Relaxed surfaces of Sc4SeTe2 (R-3m)

Miller indices refer to the conventional cell with roughly a = 3.8 Å, c = 38.7 Å. A slab's termination, or an adsorbate's site, needn't be the most stable one. Unless it was free, the lattice is the bulk crystal's, which may come from another functional.

A (10-17) slab (16 Sc, 4 Se and 8 Te atoms, net moment 1.2 μB), relaxed in PBEsol:
28
Lattice="3.8203 0 0 -1.9101 15.1079 0 0 0 23.7883" pbc="T T F"
Te 1.91 7.73 7.045
Se 1.91 11.736 7.256
Te 0 0.65 7.53
Sc 0 9.855 7.634
Sc 0 5.653 7.827
Sc 0 13.537 7.941
Sc 1.91 2.913 8.183
Sc 1.91 11.538 9.991
Sc 1.91 7.11 10.073
Te 0 9.325 10.346
Sc 0 0.095 10.417
Sc 0 4.487 10.559
Se 0 13.345 10.577
Te 1.91 2.228 10.879
Te 1.91 11.19 12.909
Se 0 0.072 13.211
Sc 0 8.93 13.229
Te 0 4.092 13.442
Sc 0 13.322 13.371
Sc 1.91 6.307 13.715
Sc 1.91 1.879 13.798
Sc 1.91 10.504 15.606
Sc 1.91 14.989 15.848
Sc 0 7.764 15.962
Sc 0 3.563 16.154
Te 0 12.768 16.258
Se 1.91 1.682 16.532
Te 1.91 5.688 16.743

A (10-14) slab (16 Sc, 4 Se and 8 Te atoms, net moment 1.6 μB), relaxed in PBEsol with the first 10 atoms held:
28
Lattice="3.8203 0 0 0 13.7154 0 0 0 27.1551" pbc="T T F"
Sc 1.91 9.806 11.452
Se 0 11.587 12.011
Sc 1.91 13.368 12.571
Te 0 1.783 13.012
Sc 1.91 3.953 13.44
Sc 0 6.57 13.715
Te 1.91 8.74 14.143
Sc 0 10.87 14.584
Se 1.91 12.651 15.144
Sc 0 0.717 15.704
Te 1.91 7.346 6.995
Sc 0 9.077 8.303
Sc 0 5.805 8.504
Se 1.91 10.83 8.758
Sc 0 12.446 9.612
Te 1.91 0.881 9.694
Sc 0 3.024 10.493
Te 0 7.694 10.761
Sc 1.91 5.512 10.992
Sc 0 5.011 16.163
Te 1.91 2.829 16.394
Sc 1.91 7.499 16.662
Te 0 9.642 17.461
Sc 1.91 11.792 17.543
Se 0 13.409 18.398
Sc 1.91 4.718 18.651
Sc 1.91 1.446 18.852
Te 0 3.177 20.16
